Relaxed point defects in Sb8Se9S3 (P-1)

Each is one defect in a periodic cell, named by the atoms that it adds and removes. Nearby atoms may have rearranged, and its site needn't be the most stable one. Unless it was free, the lattice is the bulk crystal's, which may come from another functional.

Ca in place of one Sb atom (CaS12Sb31Se36, charge -1), relaxed in r2SCAN+rVV10:
80
Lattice="3.9864 -0.0752 11.9269 7.8904 11.5431 -0.0121 -7.9058 11.5371 0.0012" pbc="T T T"
Sb -4.965 9.544 0.27
Sb -0.959 9.568 0.319
Sb 2.918 9.568 0.286
Sb -0.968 21.067 0.301
S 2.95 15.946 0.549
Se -0.991 4.258 0.638
S 2.954 4.409 0.59
Se -0.99 15.788 0.622
S -6.915 10.791 1.329
S 0.984 10.807 1.373
Se -2.976 10.921 1.509
Se 4.92 10.936 1.491
Sb -3.017 6.132 1.687
Sb -3.067 17.663 1.696
Sb 0.986 17.77 1.73
Sb 0.981 6.188 1.757
Se -1.023 7.997 2.454
Se 2.958 8.023 2.477
Se -1.024 19.551 2.461
Se 2.947 19.577 2.477
Se 1.004 2.201 3.397
Se 0.976 13.63 3.44
Se -2.909 13.76 3.452
Se 4.95 13.767 3.456
Sb 3.022 11.874 4.223
Sb 6.972 12.014 4.205
Sb -4.957 12.055 4.154
Sb -1.031 11.787 4.277
Se -0.92 16.687 4.351
Se 2.889 16.655 4.394
Se -1.085 5.172 4.472
Se 3.081 5.171 4.483
Se 1.009 9.942 5.325
Se 1.004 21.559 5.329
S -2.949 10.084 5.438
S 4.959 10.125 5.426
Sb 0.962 15.258 5.543
Sb -2.916 15.394 5.586
Sb 4.903 15.397 5.594
Ca 0.954 3.649 5.966
Sb -1.006 7.625 6.248
Sb 3.037 7.641 6.268
Sb 6.94 7.77 6.3
Sb 2.966 19.332 6.333
S -0.964 12.791 6.514
S 6.979 12.968 6.478
Se 2.97 1.515 6.567
Se 2.947 12.951 6.581
Se 1.013 6.329 7.475
Se 4.999 6.352 7.541
Se 0.994 17.922 7.473
Se 4.904 17.899 7.531
Sb 0.979 11.04 7.69
Sb -2.857 11.101 7.665
Sb 4.923 11.096 7.667
Sb 8.876 11.141 7.67
Se -0.992 9.222 8.461
Se 2.997 9.284 8.472
Se 6.924 9.283 8.467
Se 2.955 20.873 8.476
Se 1.028 3.443 9.414
Se 1.01 14.971 9.425
Se 4.989 15.01 9.43
Se 5.006 3.45 9.463
Sb 3.018 5.231 10.177
Sb 2.968 16.772 10.172
Sb 7.012 16.896 10.248
Sb 7.02 5.33 10.262
Se -0.947 12.071 10.384
Se 6.944 12.079 10.365
S 2.997 12.195 10.537
S 10.893 12.169 10.505
S 1.019 7.051 11.348
Se 4.969 7.179 11.304
Se 4.957 18.752 11.267
S 1.008 18.581 11.352
Sb 4.939 1.865 11.604
Sb 1.053 13.411 11.62
Sb 8.944 13.355 11.599
Sb 4.933 13.476 11.573

Ca in place of one Sb atom (CaS12Sb31Se36, charge +1), relaxed in r2SCAN+rVV10:
80
Lattice="3.9864 -0.0752 11.9269 7.8904 11.5431 -0.0121 -7.9058 11.5371 0.0012" pbc="T T T"
Sb -0.948 9.544 0.347
Sb -4.989 9.588 0.312
Sb 2.942 9.559 0.371
Sb -0.94 21.157 0.368
S 2.968 4.407 0.507
Se -0.998 4.265 0.615
Se -0.978 15.781 0.596
S 2.944 15.966 0.552
S 0.991 10.8 1.402
S -6.9 10.862 1.43
Se -2.966 10.92 1.51
Se 4.944 10.979 1.558
Sb -3.029 17.652 1.633
Sb -3.033 6.13 1.684
Sb 0.984 6.193 1.724
Sb 0.983 17.775 1.733
Se -1.011 7.978 2.47
Se 2.972 7.973 2.538
Se -1.036 19.546 2.464
Se 2.94 19.573 2.485
Se 1.606 2.742 3.429
Se 0.932 13.671 3.428
Se -2.79 13.605 3.452
Se 4.935 13.795 3.511
Sb -4.837 11.995 4.219
Sb 2.937 12.005 4.186
Se 2.804 4.639 4.288
Sb -0.959 11.708 4.261
Sb 6.764 11.92 4.373
Se -1.028 16.634 4.353
Se 2.855 16.666 4.393
Se -1.071 5.129 4.552
Se 0.962 21.498 5.339
Se 1.067 9.964 5.353
S -3.013 10.131 5.392
S 5.06 10.31 5.352
Sb -2.929 15.135 5.602
Sb 0.917 15.296 5.56
Sb 4.851 15.441 5.669
Ca 0.845 3.615 6.243
Sb -1.021 7.573 6.187
Sb 6.901 7.687 6.23
Sb 2.932 19.299 6.264
Sb 2.985 7.789 6.35
S -0.957 12.765 6.506
Se 2.974 1.49 6.602
Se 2.919 12.993 6.597
S 6.946 12.98 6.564
Se 4.892 6.239 7.393
Se 0.957 17.917 7.437
Se 1.036 6.388 7.47
Se 4.897 17.919 7.518
Sb 8.879 10.978 7.726
Sb -2.895 11.062 7.688
Sb 0.924 11.121 7.692
Sb 4.983 11.238 7.698
Se -1.001 9.232 8.408
Se 6.855 9.241 8.427
Se 3.074 9.342 8.436
Se 2.963 20.796 8.473
Se 1.021 3.473 9.401
Se 5.004 3.48 9.439
Se 1.02 14.979 9.384
Se 5.013 15.019 9.428
Sb 3.019 5.265 10.17
Sb 7.035 5.356 10.208
Sb 2.987 16.777 10.156
Sb 6.988 16.948 10.27
Se 6.957 12.031 10.377
Se -0.959 12.076 10.37
S 3.011 12.177 10.501
S 10.908 12.182 10.506
Se 4.987 7.205 11.287
S 1.028 18.593 11.325
Se 4.947 18.754 11.273
S 1.014 7.081 11.366
Sb 4.941 13.451 11.545
Sb 4.956 1.917 11.575
Sb 1.059 13.427 11.564
Sb 8.958 13.38 11.568

Ca in place of one Sb atom (CaS12Sb31Se36, atomic moments summing to 0.7 μB), relaxed in r2SCAN+rVV10:
80
Lattice="3.9864 -0.0752 11.9269 7.8904 11.5431 -0.0121 -7.9058 11.5371 0.0012" pbc="T T T"
Sb -4.967 9.553 0.281
Sb -0.961 9.569 0.334
Sb 2.925 9.572 0.304
Sb -0.961 21.083 0.311
Se -0.987 4.258 0.64
S 2.953 4.412 0.588
Se -0.99 15.775 0.622
S 2.943 15.946 0.554
S -6.911 10.802 1.346
S 0.988 10.802 1.387
Se -2.98 10.927 1.523
Se 4.927 10.952 1.512
Sb -3.018 6.131 1.683
Sb 0.985 6.186 1.748
Sb -3.061 17.669 1.688
Sb 0.988 17.776 1.719
Se -1.025 7.988 2.458
Se 2.965 8.015 2.487
Se -1.024 19.554 2.458
Se 2.944 19.573 2.478
Se 1.005 2.23 3.436
Se 0.981 13.628 3.447
Se -2.919 13.752 3.474
Se 4.966 13.774 3.485
Sb 3.026 11.891 4.244
Sb -4.956 12.074 4.202
Sb -1.029 11.79 4.274
Sb 6.961 12.055 4.271
Se -0.934 16.677 4.341
Se 2.896 16.642 4.385
Se -1.069 5.15 4.49
Se 3.048 5.137 4.493
Se 1.023 9.952 5.285
Se 0.986 21.545 5.324
S -2.966 10.103 5.416
S 4.981 10.153 5.407
Sb 0.958 15.268 5.552
Sb -2.917 15.405 5.614
Sb 4.899 15.418 5.638
Ca 0.946 3.643 6.063
Sb -1.002 7.604 6.236
Sb 3.026 7.605 6.254
Sb 6.934 7.753 6.277
Sb 2.962 19.325 6.309
S -0.961 12.787 6.52
S 6.971 12.987 6.536
Se 2.976 1.519 6.61
Se 2.945 12.964 6.605
Se 1.01 6.341 7.494
Se 4.989 6.338 7.532
Se 0.992 17.92 7.456
Se 4.908 17.897 7.523
Sb 0.974 11.043 7.66
Sb -2.866 11.106 7.658
Sb 4.92 11.089 7.671
Sb 8.869 11.121 7.679
Se -0.994 9.228 8.429
Se 3.002 9.28 8.435
Se 6.917 9.268 8.45
Se 2.952 20.86 8.458
Se 1.028 3.445 9.42
Se 1.008 14.971 9.42
Se 4.992 15.004 9.431
Se 5.008 3.445 9.461
Sb 3.022 5.226 10.181
Sb 2.967 16.764 10.176
Sb 7.021 5.333 10.263
Sb 7.008 16.895 10.254
Se -0.945 12.057 10.372
Se 6.951 12.065 10.365
S 2.999 12.184 10.534
S 10.897 12.163 10.503
S 1.019 7.047 11.349
Se 4.971 7.19 11.305
S 1.015 18.576 11.346
Se 4.953 18.76 11.264
Sb 4.948 1.859 11.594
Sb 8.948 13.339 11.601
Sb 1.054 13.402 11.608
Sb 4.932 13.472 11.57

P in place of one Se atom (PS12Sb32Se35, charge +1), relaxed in r2SCAN+rVV10:
80
Lattice="3.9864 -0.0752 11.9269 7.8904 11.5431 -0.0121 -7.9058 11.5371 0.0012" pbc="T T T"
Sb -4.973 9.544 0.322
Sb -0.938 9.526 0.403
Sb 2.944 9.63 0.37
Sb -0.993 21.145 0.368
S 2.947 15.94 0.543
Se -0.97 4.285 0.571
S 2.956 4.403 0.561
Se -0.991 15.794 0.618
S -6.912 10.806 1.392
S 0.988 10.825 1.442
Se -2.97 10.914 1.535
Se 4.935 11.001 1.603
Sb -3.031 6.112 1.655
Sb 1.01 6.206 1.741
Sb -3.041 17.652 1.671
Sb 0.964 17.778 1.723
Se -1.017 7.946 2.526
Se 2.971 8.012 2.516
Se -1.04 19.535 2.477
Se 2.947 19.554 2.494
Se 1.114 2.022 3.413
Se 5.536 14.178 3.386
Se -2.954 13.725 3.471
Se 1.001 13.667 3.485
P -1.245 4.527 4.131
Sb -4.813 11.816 4.227
Sb -1.031 11.93 4.239
Sb 6.965 11.911 4.228
Se 2.899 5.036 4.405
Sb 2.896 11.813 4.368
Se -1.017 16.632 4.398
Se 2.9 16.643 4.415
Se 1.069 10.081 5.32
Se 0.992 21.465 5.346
S 4.924 10.071 5.442
Sb 0.856 3.598 5.537
S -2.897 10.109 5.469
Sb -3.017 15.317 5.637
Sb 0.935 15.292 5.622
Sb 4.849 15.626 5.867
Sb 2.997 7.699 6.275
Sb 6.884 7.71 6.267
Sb -0.988 7.837 6.297
Sb 2.908 19.399 6.282
S 6.967 12.833 6.501
S -0.978 12.876 6.518
Se 2.987 1.402 6.585
Se 2.969 12.988 6.658
Se 0.939 6.3 7.314
Se 0.993 17.935 7.446
Se 4.923 6.322 7.493
Se 4.984 17.916 7.458
Sb 4.96 11.037 7.696
Sb 8.825 11.101 7.694
Sb -2.939 11.207 7.686
Sb 1.021 11.198 7.744
Se -0.94 9.271 8.435
Se 6.902 9.22 8.463
Se 2.945 9.277 8.463
Se 3.001 20.859 8.469
Se 1.033 3.46 9.396
Se 4.996 3.471 9.429
Se 1.016 14.982 9.419
Se 4.999 15.022 9.429
Sb 2.998 5.274 10.13
Sb 2.958 16.799 10.183
Sb 7.014 16.882 10.236
Sb 7.016 5.346 10.252
Se -0.942 12.052 10.381
Se 6.965 12.075 10.39
S 2.999 12.162 10.522
S 10.881 12.182 10.519
Se 4.991 7.22 11.303
S 1.017 18.57 11.345
Se 4.948 18.767 11.279
S 1.033 7.069 11.351
Sb 4.937 13.458 11.544
Sb 4.935 1.902 11.55
Sb 1.061 13.405 11.593
Sb 8.953 13.464 11.584

P in place of one Se atom (PS12Sb32Se35, atomic moments summing to 0.5 μB), loosely relaxed in r2SCAN+rVV10:
80
Lattice="3.9864 -0.0752 11.9269 7.8904 11.5431 -0.0121 -7.9058 11.5371 0.0012" pbc="T T T"
Sb -4.982 9.542 0.311
Sb -0.965 9.533 0.349
Sb 2.92 9.574 0.32
Sb -0.966 21.093 0.344
S 2.946 4.415 0.577
Se -1.012 15.77 0.63
S 2.95 15.926 0.579
Se -0.971 4.234 0.653
S -6.911 10.803 1.388
S 0.972 10.801 1.394
Se -2.993 10.911 1.524
Se 4.928 10.92 1.541
Sb -3.035 6.102 1.698
Sb -3.059 17.652 1.672
Sb 0.968 17.747 1.747
Sb 0.983 6.203 1.766
Se -1.029 7.981 2.482
Se 2.957 8.016 2.506
Se -1.033 19.525 2.471
Se 2.939 19.548 2.492
Se 0.937 2.206 3.439
Se 1.013 13.689 3.423
Se -2.941 13.744 3.453
Se 5.022 13.783 3.474
Sb -4.887 11.923 4.222
Sb -1.002 11.868 4.213
Sb 3.016 11.923 4.231
Sb 6.909 11.936 4.231
Se 2.961 5.1 4.422
P -0.976 5.169 4.432
Se 2.976 16.645 4.414
Se -0.976 16.65 4.397
Se 1.013 9.992 5.293
S -2.976 10.192 5.349
Se 1.02 21.508 5.347
S 4.926 10.108 5.44
Sb 0.923 3.822 5.594
Sb -2.967 15.308 5.625
Sb 1.001 15.266 5.572
Sb 5.009 15.416 5.633
Sb -0.954 7.587 6.272
Sb 6.93 7.731 6.286
Sb 3.038 7.798 6.328
Sb 2.981 19.344 6.319
S 6.926 12.847 6.512
S -0.966 12.869 6.462
Se 2.977 1.467 6.578
Se 2.96 12.984 6.59
Se 4.963 6.348 7.508
Se 1.036 6.37 7.496
Se 1.022 17.928 7.458
Se 4.955 17.874 7.517
Sb -2.925 11.194 7.611
Sb 0.958 11.1 7.66
Sb 8.855 11.101 7.692
Sb 4.978 11.15 7.665
Se -1.011 9.262 8.359
Se 2.965 9.325 8.483
Se 6.915 9.262 8.462
Se 3.001 20.879 8.465
Se 1.028 3.421 9.444
Se 1.002 14.973 9.409
Se 5.003 3.454 9.451
Se 4.995 14.988 9.454
Sb 2.995 5.214 10.199
Sb 2.978 16.753 10.18
Sb 7.012 5.348 10.262
Sb 7.009 16.858 10.265
Se -0.954 12.029 10.351
Se 6.951 12.062 10.407
S 2.988 12.172 10.52
S 10.887 12.168 10.526
Se 4.96 7.195 11.31
Se 4.953 18.716 11.291
S 1.024 7.03 11.377
S 1.013 18.578 11.353
Sb 4.948 1.859 11.565
Sb 1.041 13.394 11.578
Sb 4.923 13.427 11.585
Sb 8.95 13.411 11.62

P in place of one Se atom (PS12Sb32Se35, charge +3), loosely relaxed in r2SCAN+rVV10:
80
Lattice="3.9864 -0.0752 11.9269 7.8904 11.5431 -0.0121 -7.9058 11.5371 0.0012" pbc="T T T"
Sb -5.099 9.808 0.141
Sb -0.962 9.46 0.179
Sb 2.976 9.562 0.207
Se -1.021 4.308 0.609
S 2.945 4.476 0.553
S 2.96 15.69 0.567
Se -0.818 15.979 0.806
P 0.558 17.819 0.91
S 0.961 10.752 1.26
S -6.953 11.017 1.342
Se -3.05 10.932 1.374
Se 5.042 10.828 1.467
Sb 4.7 6.115 1.647
Sb -3.065 6.262 1.693
Sb 0.939 6.257 1.759
Se -0.841 19.478 1.798
Se -1.062 8.037 2.432
Se 2.931 8.066 2.456
Se -4.765 8.298 2.51
Sb 1.084 18.401 3.339
Se 1.021 2.155 3.385
Se 0.997 13.597 3.404
Se -2.92 13.684 3.418
Se 4.973 13.715 3.385
Sb -0.987 11.789 4.209
Sb 3.017 11.836 4.162
Sb -4.876 11.873 4.183
Sb 6.928 11.895 4.181
Se -0.969 5.108 4.385
Se 3.009 5.086 4.392
Se 2.976 16.52 4.392
Se -0.998 16.568 4.351
Se 1.032 9.953 5.293
Se 0.999 21.547 5.314
S -2.978 10.115 5.398
S 4.99 10.101 5.379
Sb 1.005 3.719 5.524
Sb 5.045 15.139 5.609
Sb -2.987 15.196 5.596
Sb 0.974 15.175 5.55
Sb -0.977 7.641 6.286
Sb 3.019 7.697 6.281
Sb 6.92 7.684 6.324
S -0.967 12.829 6.44
S 6.903 12.969 6.401
Sb 3.028 19.234 6.36
Se 2.994 1.473 6.53
Se 2.994 12.973 6.497
Se 4.96 6.305 7.497
Se 1.024 6.354 7.468
Se 1.018 17.859 7.464
Se 4.966 17.852 7.537
Sb 4.981 11.121 7.604
Sb -2.875 11.178 7.604
Sb 0.992 11.021 7.668
Sb 8.892 11.068 7.668
Se -0.986 9.264 8.428
Se 3.017 9.29 8.429
Se 2.972 20.874 8.438
Se 6.931 9.259 8.455
Se 0.92 3.502 9.438
Se 4.98 3.561 9.409
Se 4.925 14.878 9.46
Se 1.094 15.031 9.469
Sb 2.934 5.398 10.18
Sb 7.057 5.441 10.206
Sb 2.992 16.693 10.177
Sb 6.877 16.676 10.288
S 2.961 12.083 10.425
Se 6.95 12.103 10.436
Se -0.897 12.163 10.387
S 3.022 0.847 10.515
S 0.966 7.051 11.329
Se 4.941 7.228 11.268
S 0.988 18.562 11.312
Sb 4.929 2.16 11.592
Sb 4.896 13.236 11.618
Sb 1.125 13.273 11.638
Sb 8.746 13.716 11.745
Sb 3.085 21.67 11.761

P in place of one Se atom (PS12Sb32Se35, charge +2, atomic moments summing to 0.6 μB), relaxed in r2SCAN+rVV10:
80
Lattice="3.9864 -0.0752 11.9269 7.8904 11.5431 -0.0121 -7.9058 11.5371 0.0012" pbc="T T T"
Sb -0.993 9.526 0.267
Sb 2.941 9.571 0.269
Sb -5.107 9.416 0.377
S 2.94 4.291 0.466
Se -0.949 4.319 0.648
Se -0.963 15.688 0.741
S 3.027 15.851 0.667
S 1.006 10.784 1.331
S -6.951 10.891 1.363
Se -3.029 10.83 1.468
Se 4.96 10.978 1.504
Sb -2.96 17.551 1.593
Sb 1.092 6.241 1.738
Sb -2.832 6.223 1.769
Se -0.789 19.377 1.786
Sb 1.283 17.319 1.9
Se 3.094 8.031 2.448
Se -0.906 8.037 2.483
Se 2.948 19.491 2.563
Se 0.96 2.166 3.424
Se 0.952 13.696 3.433
Se -2.969 13.726 3.453
Se 4.945 13.759 3.482
Sb -1.07 11.834 4.248
Sb -4.932 11.926 4.205
Sb 2.958 11.926 4.217
Sb 6.869 11.885 4.252
Se -1.005 5.143 4.441
Se 2.948 5.123 4.417
Se -1.039 16.703 4.389
Se 2.97 16.624 4.547
Se 0.977 9.988 5.335
Se 0.974 21.51 5.316
S 4.896 10.145 5.417
S -2.988 10.173 5.407
Sb 0.974 3.739 5.569
Sb 0.928 15.239 5.59
Sb -2.978 15.337 5.604
Sb 4.967 15.248 5.68
Sb 6.889 7.717 6.302
Sb 2.958 7.766 6.344
Sb -1.027 7.692 6.353
Sb 2.97 19.264 6.365
S -1.002 12.857 6.486
S 6.901 12.889 6.49
Se 2.935 1.474 6.565
Se 2.921 13.045 6.557
Se 4.919 6.344 7.516
Se 0.97 6.38 7.507
Se 0.961 17.92 7.499
Sb -2.926 11.194 7.647
Se 4.915 17.885 7.611
Sb 0.921 11.087 7.696
Sb 4.949 11.138 7.658
Sb 8.848 11.102 7.653
Se -1.033 9.3 8.486
Se 2.953 9.328 8.484
Se 6.866 9.281 8.457
Se 2.95 20.894 8.46
Se 4.892 3.484 9.383
Se 1.149 14.998 9.436
Se 0.972 3.51 9.478
Se 5.032 14.964 9.522
Sb -0.844 16.834 10.143
Sb 3.009 5.364 10.214
Se -0.928 12.166 10.343
Sb 6.991 16.711 10.305
Se 6.981 12.098 10.38
Sb 3.056 16.814 10.355
S 2.955 0.774 10.535
S 3.028 12.122 10.507
S 0.99 18.41 11.227
Se 5.05 7.188 11.261
S 1.036 7.103 11.434
Sb 5.103 2.131 11.595
Sb 4.944 13.298 11.639
Sb 1.094 13.354 11.61
Sb 8.905 13.453 11.701
P 4.524 18.776 11.91
Sb 3.014 21.598 11.877

P in place of one Se atom (PS24Sb64Se71, charge -1), relaxed in r2SCAN+rVV10:
160
Lattice="11.8845 -0.0722 11.9203 -3.9194 11.462 11.9282 -3.904 -11.6182 11.9391" pbc="T T T"
Sb 3.008 0.378 4.207
Sb -1.005 0.294 4.26
Se 1.013 -1.558 5.349
Sb -0.983 -3.83 6.311
S -0.96 1.328 6.499
Se 2.971 1.482 6.569
Sb 0.986 -0.454 7.713
Sb 4.99 -0.374 7.657
Se -0.979 -2.261 8.471
Se 3.001 -2.211 8.495
Se 1.017 3.464 9.361
Se -2.898 -8.078 9.456
Se -2.889 3.602 9.475
Sb -0.876 -6.21 10.268
Se 6.935 0.536 10.385
Se -0.974 0.562 10.369
Sb -1.027 5.596 10.352
S 3.006 0.626 10.538
Se -2.921 -4.34 11.296
Se 4.965 -4.322 11.293
S 1.022 -4.483 11.357
S 1.024 7.127 11.405
P -2.934 7.172 11.411
Sb -2.962 1.972 11.545
Sb 1.053 1.951 11.524
Sb -2.964 -9.664 11.579
Sb 4.924 1.901 11.573
Sb 3.045 -2.054 12.282
Sb -0.967 -2.021 12.264
Sb 6.928 -2.033 12.268
Sb -1.009 9.413 12.254
S -0.934 -7.217 12.51
S -0.919 4.382 12.51
Se 2.994 4.194 12.556
S -2.9 -0.776 13.33
S 4.978 -0.789 13.329
S -2.925 10.71 13.295
Se 8.94 -0.692 13.441
Se 1.027 -0.677 13.471
Sb 0.968 -5.487 13.602
Sb 0.96 6.067 13.63
Sb -2.908 -5.382 13.679
Sb 4.992 -5.37 13.665
Sb -2.906 6.104 13.711
Sb 4.988 6.178 13.669
Se -0.936 -3.596 14.441
Se 2.978 -3.618 14.423
Se 3 7.941 14.436
Se 6.954 -3.583 14.461
Se -0.946 7.941 14.477
Se -2.914 -9.489 15.365
Se 1.069 -9.433 15.39
Se -2.923 2.062 15.365
Se 1.065 2.115 15.398
Se 4.978 2.062 15.358
Se 8.962 2.113 15.379
Sb -0.899 0.31 16.142
Sb 6.997 0.306 16.13
Sb -4.922 0.228 16.203
Sb 2.984 0.224 16.191
Se -4.872 -6.5 16.339
Se 3.028 -6.503 16.328
Se 3.024 5.039 16.33
Se -0.917 -6.532 16.383
Se 6.979 -6.528 16.388
Se -4.894 5.027 16.351
Se -0.915 5.001 16.396
Se 6.976 5.014 16.381
Se -2.897 -1.636 17.288
Se 5.006 -1.632 17.28
S 8.944 -1.486 17.343
S 1.032 10.056 17.346
S 1.048 -1.482 17.35
Sb -2.914 -7.903 17.514
Sb 4.982 -7.899 17.514
Sb -2.921 3.631 17.519
Sb 4.981 3.639 17.511
Sb 1.069 -7.872 17.56
Sb 1.069 3.669 17.572
Sb 8.961 3.668 17.551
Sb -4.881 -3.894 18.239
Sb 3.008 -3.899 18.23
Sb 2.995 7.639 18.225
Sb -0.906 -3.868 18.278
Sb 6.988 -3.867 18.282
Sb -0.917 7.662 18.28
Sb 6.974 7.681 18.271
S 3.03 -10.287 18.434
S -4.876 1.255 18.445
S 3.032 1.254 18.431
Se -0.934 1.404 18.513
Se 6.966 1.404 18.501
Se -2.894 -5.236 19.413
Se 4.993 -5.238 19.41
Se -2.912 6.295 19.413
Se 4.979 6.308 19.402
Se 8.938 6.283 19.449
Se 1.05 -5.269 19.462
Se 8.943 -5.265 19.468
Se 1.036 6.269 19.466
Sb 1.096 -0.454 19.592
Sb 4.973 -0.526 19.641
Sb 8.985 -0.45 19.583
Sb -2.919 -0.538 19.653
Se -4.892 -2.345 20.409
Se -0.902 -2.288 20.429
Se 3.009 -2.34 20.396
Se 6.988 -2.28 20.425
Se 2.987 9.2 20.392
Se 6.981 9.253 20.425
Se -2.89 3.365 21.348
Se 5.009 3.409 21.3
Se 4.999 -8.168 21.352
Se 1.088 -8.144 21.379
Se 1.083 3.384 21.373
Sb -0.96 -6.425 22.089
Sb 6.979 -6.391 22.115
Sb -0.912 5.163 22.121
Sb 3.145 5.197 22.149
Sb 3.095 -6.265 22.201
Sb 7.12 5.436 22.212
Se -4.874 0.44 22.323
Se 3.016 0.441 22.328
S 7 0.612 22.434
S 6.979 -10.984 22.459
S -0.924 0.562 22.465
Se 1.078 -4.39 23.235
S 5.019 -4.551 23.289
S 5.008 7.019 23.317
Sb 5.046 -9.744 23.538
Sb -2.866 1.796 23.536
Sb 1.025 1.81 23.509
Sb 5.045 1.891 23.454
Sb -0.858 -2.12 24.236
Sb 3.029 -2.11 24.192
Sb 7.041 -2.103 24.217
Sb 7.055 9.319 24.193
S 3.052 -7.281 24.441
S 3.051 4.248 24.419
Se 6.997 -7.439 24.497
Se -0.909 4.102 24.497
Se 6.972 4.146 24.489
S 1.1 -0.858 25.268
Se -2.881 -0.774 25.384
Se 5.044 -0.747 25.397
Sb 4.954 -5.56 25.53
Sb 4.946 5.979 25.553
Se 6.98 -3.69 26.338
Se 3.068 -3.667 26.392
Se 6.966 7.83 26.362
Se 1.066 1.981 27.295
Se 5.045 2.04 27.33
Sb -0.938 0.143 28.121
Sb 3.081 0.228 28.072
Se 1.085 -1.715 29.215
S 5.031 -1.564 29.286
Sb 5.04 3.593 29.506
Se 3.044 1.316 30.442
Sb 5.072 -0.527 31.522
Sb 1.054 -0.614 31.579

Fe in place of one Sb atom (FeS12Sb31Se36, charge -1, atomic moments summing to 3.7 μB), relaxed in r2SCAN+rVV10:
80
Lattice="3.9864 -0.0752 11.9269 7.8904 11.5431 -0.0121 -7.9058 11.5371 0.0012" pbc="T T T"
Sb -4.971 9.558 0.288
Sb -0.958 9.565 0.313
Sb 2.927 9.605 0.303
Sb -0.959 21.089 0.332
S 2.944 15.939 0.54
Se -0.971 4.242 0.632
S 2.958 4.419 0.563
Se -1.009 15.805 0.611
S -6.897 10.799 1.37
S 0.962 10.803 1.39
Se -2.972 10.91 1.511
Se 4.932 10.91 1.552
Sb -3.03 6.113 1.667
Sb 0.986 6.228 1.738
Sb -3.055 17.662 1.664
Sb 0.964 17.757 1.732
Se -1.036 7.997 2.456
Se 2.949 8.021 2.488
Se -1.023 19.535 2.46
Se 2.951 19.553 2.464
Se 0.983 13.645 3.393
Se -2.94 13.704 3.408
Se 0.85 1.948 3.515
Se 5.13 13.587 3.518
Sb -5.005 11.868 4.198
Sb -0.978 11.874 4.22
Sb 3.195 11.858 4.209
Se 2.963 5.041 4.395
Se -0.97 5.097 4.38
Se 2.962 16.596 4.375
Se -0.995 16.687 4.381
Fe 6.901 12.097 4.769
Se 1.02 9.951 5.332
Se 8.727 10.188 5.301
S -2.944 10.034 5.442
S 5.13 10.393 5.361
Sb 0.97 3.662 5.535
Sb 0.961 15.225 5.496
Sb -2.945 15.242 5.553
Sb 4.947 15.267 5.566
Sb 6.915 7.731 6.313
Sb -0.976 7.771 6.271
Sb 2.97 19.348 6.322
Sb 3.007 7.735 6.354
Se 2.988 1.455 6.55
S -0.973 12.857 6.463
Se 2.949 13.022 6.545
S 6.933 13.069 6.839
Se 1.023 6.361 7.436
Se 4.906 17.91 7.449
Se 4.965 6.34 7.535
Se 0.982 17.932 7.461
Sb -2.926 11.101 7.639
Sb 1 11.05 7.678
Sb 8.806 11.211 7.702
Sb 5.031 11.322 7.662
Se 3.03 9.349 8.447
Se 6.876 9.341 8.446
Se -0.98 9.241 8.473
Se 2.941 20.891 8.458
Se 1.033 3.417 9.448
Se 1.017 14.967 9.404
Se 4.973 15 9.444
Se 5.004 3.444 9.459
Sb 3.002 5.224 10.172
Sb 7.019 5.332 10.235
Sb 2.977 16.78 10.153
Sb 7.021 16.859 10.221
Se -0.949 12.062 10.369
Se 6.946 12.07 10.481
S 2.989 12.184 10.535
S 10.885 12.189 10.558
S 1.016 7.02 11.337
Se 4.975 7.185 11.274
S 1.006 18.591 11.345
Se 4.958 18.735 11.272
Sb 4.955 1.875 11.595
Sb 1.038 13.411 11.596
Sb 4.91 13.469 11.602
Sb 8.964 13.445 11.663

Fe in place of one Sb atom (FeS12Sb31Se36, charge +1, atomic moments summing to 3.6 μB), loosely relaxed in r2SCAN+rVV10:
80
Lattice="3.9864 -0.0752 11.9269 7.8904 11.5431 -0.0121 -7.9058 11.5371 0.0012" pbc="T T T"
Sb -4.982 9.565 0.301
Sb -0.953 9.574 0.316
Sb 2.938 9.607 0.318
Sb -0.968 21.106 0.361
S 2.945 15.953 0.547
Se -0.975 4.24 0.64
S 2.961 4.407 0.559
Se -1.005 15.784 0.618
S -6.901 10.812 1.389
S 0.973 10.816 1.389
Se -2.974 10.918 1.508
Se 4.928 10.93 1.573
Sb -3.029 6.135 1.661
Sb 0.992 6.243 1.726
Sb -3.046 17.65 1.657
Sb 0.966 17.761 1.72
Se -1.028 8.005 2.457
Se 2.961 8.012 2.496
Se -1.029 19.524 2.47
Se 2.947 19.555 2.474
Se 1 13.638 3.407
Se -2.932 13.69 3.417
Se 0.698 1.918 3.64
Se 5.247 13.556 3.638
Sb -1.012 11.834 4.193
Sb -5.005 11.873 4.235
Sb 3.126 11.922 4.249
Se 2.927 4.972 4.386
Se -0.975 5.118 4.415
Se 3.005 16.548 4.382
Se -0.982 16.654 4.397
Fe 6.876 12.104 4.836
Se 8.626 10.304 5.233
Se 1.052 9.963 5.304
S 5.238 10.502 5.322
S -2.977 10.088 5.388
Sb 0.986 15.201 5.538
Sb -2.953 15.202 5.577
Sb 0.947 3.747 5.657
Sb 4.971 15.358 5.694
Sb 6.905 7.582 6.246
Sb -0.965 7.818 6.212
Sb 3.032 7.705 6.276
Sb 2.934 19.294 6.28
S -0.975 12.828 6.452
Se 2.982 1.479 6.576
Se 2.955 13.039 6.602
S 6.936 13.094 6.836
Se 1.037 6.41 7.413
Se 4.893 17.95 7.425
Se 4.962 6.305 7.505
Se 0.987 17.889 7.459
Sb -2.91 11.15 7.614
Sb 1 11.085 7.661
Sb 8.826 11.156 7.736
Sb 5.034 11.253 7.714
Se -0.983 9.257 8.425
Se 3.072 9.346 8.375
Se 6.89 9.304 8.384
Se 2.915 20.886 8.398
Se 1.027 3.426 9.436
Se 4.998 3.441 9.445
Se 1.016 14.96 9.383
Se 4.983 15.004 9.434
Sb 2.997 5.219 10.191
Sb 7.017 5.322 10.239
Sb 2.973 16.764 10.167
Sb 7.015 16.862 10.231
Se -0.957 12.046 10.356
Se 6.957 12.053 10.455
S 3.006 12.168 10.514
S 10.875 12.177 10.537
S 1.023 7.029 11.332
Se 4.981 7.189 11.264
S 1.008 18.572 11.341
Se 4.952 18.735 11.266
Sb 4.948 1.872 11.571
Sb 1.044 13.408 11.566
Sb 8.968 13.445 11.639
Sb 4.92 13.455 11.582
